Relaxed surfaces of Sc3Ir4Ga8 (Fm-3m)

Miller indices refer to the conventional cell with roughly a = 12.3 Å. A slab's termination, or an adsorbate's site, needn't be the most stable one. Unless it was free, the lattice is the bulk crystal's, which may come from another functional.

A (111) slab (32 Ga, 16 Ir and 12 Sc atoms), relaxed in r2SCAN with the first 23 atoms held:
60
Lattice="8.7378 0 0 -4.3689 7.5672 0 0 0 28.0892" pbc="T T F"
Ir 0 2.522 11.914
Ir 4.369 2.522 11.914
Ir -2.184 6.306 11.914
Ir 2.184 6.306 11.914
Ga 0 5.045 12.791
Ga 1.772 1.023 12.974
Ga 6.966 1.023 12.974
Ga 4.369 5.521 12.974
Sc 4.369 0.273 13.505
Sc 2.421 3.647 13.505
Sc 6.317 3.647 13.505
Ga 0 2.508 14.584
Ga -2.197 6.313 14.584
Ga 2.197 6.313 14.584
Ga 4.369 2.522 15.095
Ir 2.184 1.261 15.481
Ir 6.553 1.261 15.481
Ir 0 5.045 15.481
Ir 4.369 5.045 15.481
Ga 0 0 15.867
Ga 4.369 0.014 16.378
Ga 2.197 3.776 16.378
Ga 6.541 3.776 16.378
Ga 2.029 1.171 7.524
Ga 6.709 1.171 7.524
Ga 4.369 5.224 7.524
Ga 0 5.045 7.853
Ga 4.369 2.522 8.093
Ir 4.369 0.033 8.42
Ir 2.213 3.767 8.42
Ir 6.525 3.767 8.42
Ir 0 0 8.568
Ga 0 2.552 9.096
Ga -2.159 6.291 9.096
Ga 2.159 6.291 9.096
Sc 2.53 1.461 10.304
Sc 6.208 1.461 10.304
Sc 4.369 4.646 10.304
Ga -1.688 4.07 10.838
Ga 1.688 4.07 10.838
Ga 0 6.994 10.838
Ga 0 0 11.082
Sc 0 2.295 17.515
Sc -2.382 6.42 17.515
Sc 2.382 6.42 17.515
Ga 2.663 1.537 17.937
Ga 6.075 1.537 17.937
Ga 4.369 4.493 17.937
Ga 0 5.045 18.216
Ir 0 0 18.95
Ir -2.16 3.798 19.048
Ir 2.16 3.798 19.048
Ir 0 7.539 19.048
Ga 4.369 2.522 19.893
Ga 0 3.17 20.31
Ga -1.624 5.982 20.31
Ga 1.624 5.982 20.31
Sc 1.859 1.073 20.447
Sc 6.879 1.073 20.447
Sc 4.369 5.421 20.447

A (110) slab (48 Ga, 24 Ir and 18 Sc atoms), relaxed in r2SCAN with the first 30 atoms held:
90
Lattice="8.7378 0 0 0 12.3571 0 0 0 26.2351" pbc="T T F"
Ga 4.369 1.837 11.819
Ga 4.369 10.521 11.819
Sc 1.948 6.179 11.996
Sc 6.79 6.179 11.996
Ga 0 1.553 12.244
Ir 2.184 3.089 12.232
Ir 6.553 3.089 12.232
Ga 4.369 4.625 12.219
Ga 4.369 7.732 12.219
Ir 2.184 9.268 12.232
Ir 6.553 9.268 12.232
Ga 0 10.804 12.244
Sc 2.421 0 12.468
Sc 6.317 0 12.468
Ga 0 4.342 12.645
Ga 0 8.015 12.645
Ir 0 0 14.416
Ir 4.369 0 14.416
Ga 1.772 1.837 14.416
Ga 6.966 1.837 14.416
Sc 4.369 2.755 14.416
Ga 2.172 4.625 14.416
Ga 6.566 4.625 14.416
Ir 0 6.179 14.416
Ir 4.369 6.179 14.416
Ga 2.172 7.732 14.416
Ga 6.566 7.732 14.416
Sc 4.369 9.602 14.416
Ga 1.772 10.521 14.416
Ga 6.966 10.521 14.416
Ga 0 4.167 7.113
Ga 0 8.19 7.113
Ga 0 1.514 7.651
Ga 0 10.843 7.651
Sc 2.347 0 7.834
Sc 6.39 0 7.834
Ga 4.369 4.537 7.891
Ga 4.369 7.82 7.891
Ir 2.111 3.045 7.987
Ir 6.626 3.045 7.987
Ir 2.111 9.313 7.987
Ir 6.626 9.313 7.987
Ga 4.369 1.927 8.113
Sc 1.814 6.179 8.083
Sc 6.924 6.179 8.083
Ga 4.369 10.43 8.113
Ir 4.369 0 9.933
Sc 0 3.428 9.921
Sc 0 8.929 9.921
Ga 2.636 4.346 10.049
Ga 6.102 4.346 10.049
Ga 2.636 8.011 10.049
Ga 6.102 8.011 10.049
Ga 2.183 1.554 10.105
Ga 6.555 1.554 10.105
Ir 0 6.179 10.058
Ga 2.183 10.803 10.105
Ga 6.555 10.803 10.105
Ir 0 0 10.201
Ir 4.369 6.179 10.166
Ga 0 4.389 16.218
Ga 0 7.968 16.218
Sc 2.493 0 16.394
Sc 6.244 0 16.394
Ga 0 1.574 16.539
Ga 0 10.783 16.539
Ir 2.187 3.157 16.565
Ir 6.55 3.157 16.565
Ga 4.369 4.615 16.579
Ga 4.369 7.742 16.579
Ir 2.187 9.2 16.565
Ir 6.55 9.2 16.565
Sc 2.016 6.179 16.88
Sc 6.722 6.179 16.88
Ga 4.369 1.994 17.185
Ga 4.369 10.363 17.185
Ir 0 0 18.524
Ir 0 6.179 18.512
Ir 4.369 0 18.622
Ir 4.369 6.179 18.628
Sc 0 3.333 18.761
Sc 0 9.024 18.761
Ga 2.192 1.487 18.935
Ga 6.546 1.487 18.935
Ga 2.192 10.87 18.935
Ga 6.546 10.87 18.935
Ga 2.652 4.312 18.967
Ga 6.086 4.312 18.967
Ga 2.652 8.045 18.967
Ga 6.086 8.045 18.967

A (331) slab (64 Ga, 32 Ir and 24 Sc atoms), relaxed in r2SCAN with the first 45 atoms held:
120
Lattice="8.7378 0 0 4.3689 19.0436 0 0 0 26.1435" pbc="T T F"
Ga 8.738 4.822 11.031
Ga 8.738 2.016 11.281
Ga 6.966 11.242 11.338
Ga 10.509 11.242 11.338
Sc 4.369 10.348 11.549
Ga 8.738 17.662 11.645
Sc 2.421 0.555 11.856
Sc 6.317 0.555 11.856
Ga 2.172 8.528 11.978
Ga 6.566 8.528 11.978
Ga 4.369 18.036 11.994
Ir 4.369 7.016 12.334
Ir 8.738 7.016 12.334
Ir 6.553 16.538 12.334
Ir 10.922 16.538 12.334
Ga 2.172 5.504 12.691
Ga 6.566 5.504 12.691
Ga 8.738 15.04 12.675
Sc 6.317 13.477 12.813
Sc 11.158 13.477 12.813
Ga 4.369 15.413 13.024
Sc 4.369 3.684 13.12
Ga 1.772 2.79 13.331
Ga 6.966 2.79 13.331
Ga 8.738 12.016 13.388
Ga 8.738 9.21 13.638
Ir 4.369 1.002 13.752
Ir 8.738 1.002 13.752
Ir 6.553 10.524 13.752
Ir 10.922 10.524 13.752
Ga 4.369 11.838 13.866
Ga 4.369 9.032 14.116
Ga 6.141 18.258 14.173
Ga 11.335 18.258 14.173
Sc 8.738 17.364 14.384
Ga 8.738 5.635 14.48
Sc 1.948 7.571 14.691
Sc 6.79 7.571 14.691
Ga 4.369 6.008 14.829
Ga 6.541 15.544 14.813
Ga 10.935 15.544 14.813
Ir 2.184 4.51 15.169
Ir 6.553 4.51 15.169
Ir 4.369 14.032 15.169
Ir 8.738 14.032 15.169
Ga 4.347 14.501 7.479
Ga 5.774 7.909 7.559
Ga 2.597 7.622 7.676
Sc 8.679 8.613 7.698
Ga 4.339 17.204 7.963
Ga 8.716 14.169 8.233
Ga 8.709 16.92 8.25
Ga 5.878 3.94 8.338
Ir 4.39 5.985 8.286
Ir 9.25 5.995 8.315
Ir 6.479 15.485 8.267
Ir 10.946 15.475 8.26
Ga 2.528 4.206 8.406
Ga 4.346 10.61 8.682
Sc 8.626 3.167 8.764
Ga 6.443 1.308 8.874
Ga 2.192 1.409 8.96
Sc 6.215 12.707 9.024
Sc 11.235 12.707 9.01
Ga 8.732 11.09 9.158
Ir 6.577 9.496 9.376
Ir 10.885 9.517 9.404
Ir 4.326 0.009 9.597
Ir 8.683 0.1 9.621
Sc 6.884 6.377 9.735
Ga 6.483 17.63 9.725
Ga 10.924 17.593 9.744
Ga 4.397 8.07 9.898
Sc 2.071 6.472 10.131
Ga 8.74 8.462 10.324
Sc 4.369 15.528 10.255
Ga 7.13 14.902 10.54
Ga 10.353 14.887 10.544
Ga 4.376 2.281 10.574
Ga 4.423 4.994 10.613
Ir 6.563 3.57 10.916
Ir 2.204 3.551 10.97
Ir 4.359 12.94 10.968
Ir 8.735 13.025 10.994
Ga 8.74 2.984 15.386
Ga 6.614 12.505 15.452
Ga 10.863 12.504 15.452
Sc 2.578 1.468 15.661
Sc 6.159 1.474 15.651
Ga 4.367 3.655 16.036
Ga 2.784 9.858 16.088
Ga 5.956 9.86 16.086
Sc 8.74 10.499 16.121
Ga 4.365 18.963 16.137
Ir 4.374 7.895 16.636
Ir 6.614 17.399 16.594
Ir 10.86 17.404 16.591
Ir 8.741 7.665 16.698
Ga 4.367 16.353 16.791
Ga 8.738 15.971 17.091
Ga 2.574 6.12 17.163
Ga 6.182 6.12 17.159
Ga 8.735 18.609 17.152
Sc 8.75 4.994 17.297
Sc 6.388 14.504 17.35
Sc 11.087 14.503 17.348
Ga 4.368 12.577 17.422
Ir 8.742 1.987 17.682
Ir 4.389 1.93 17.769
Ir 6.639 11.523 17.813
Ir 10.836 11.521 17.813
Ga 8.738 13.056 17.842
Ga 2.257 3.368 17.901
Ga 6.501 3.381 17.888
Ga 1.831 0.295 18.188
Ga 6.879 0.323 18.177
Sc 6.907 8.593 18.275
Sc 10.57 8.592 18.279
Ga 4.37 10.123 18.286
Ga 8.738 10.692 18.999

A (100) slab (32 Ga, 16 Ir and 12 Sc atoms), relaxed in r2SCAN with the first 22 atoms held:
60
Lattice="8.7378 0 0 0 8.7378 0 0 0 26.9739" pbc="T T F"
Ir 0 0 11.792
Ir 4.369 0 11.792
Sc 2.421 2.421 11.792
Sc 6.317 2.421 11.792
Ir 0 4.369 11.792
Ir 4.369 4.369 11.792
Sc 2.421 6.317 11.792
Sc 6.317 6.317 11.792
Ga 2.197 0 13.345
Ga 6.541 0 13.345
Ga 0 2.197 13.345
Ga 0 6.541 13.345
Ga 4.369 1.772 13.629
Ga 1.772 4.369 13.629
Ga 6.966 4.369 13.629
Ga 4.369 6.966 13.629
Sc 4.369 4.369 14.547
Ir 2.184 2.184 14.881
Ir 6.553 2.184 14.881
Ir 2.184 6.553 14.881
Ir 6.553 6.553 14.881
Sc 0 0 15.215
Ga 3.013 0 7.712
Ga 5.725 0 7.712
Ga 0 3.013 7.712
Ga 0 5.725 7.712
Sc 0 0 8.366
Ir 2.044 2.044 8.863
Ir 6.694 2.044 8.863
Ir 2.044 6.694 8.863
Ir 6.694 6.694 8.863
Sc 4.369 4.369 9.216
Ga 4.369 1.672 9.799
Ga 1.672 4.369 9.799
Ga 7.065 4.369 9.799
Ga 4.369 7.065 9.799
Ga 2.16 0 10.378
Ga 6.578 0 10.378
Ga 0 2.16 10.378
Ga 0 6.578 10.378
Ga 2.581 0 16.22
Ga 6.157 0 16.22
Ga 0 2.581 16.22
Ga 0 6.157 16.22
Ga 4.369 2.061 16.405
Ga 2.061 4.369 16.405
Ga 6.677 4.369 16.405
Ga 4.369 6.677 16.405
Ir 4.369 4.369 17.388
Ir 0 0 17.653
Ir 4.369 0 18.036
Ir 0 4.369 18.036
Sc 1.898 1.898 18.115
Sc 6.84 1.898 18.115
Sc 1.898 6.84 18.115
Sc 6.84 6.84 18.115
Ga 4.369 2.407 19.3
Ga 2.407 4.369 19.3
Ga 6.33 4.369 19.3
Ga 4.369 6.33 19.3
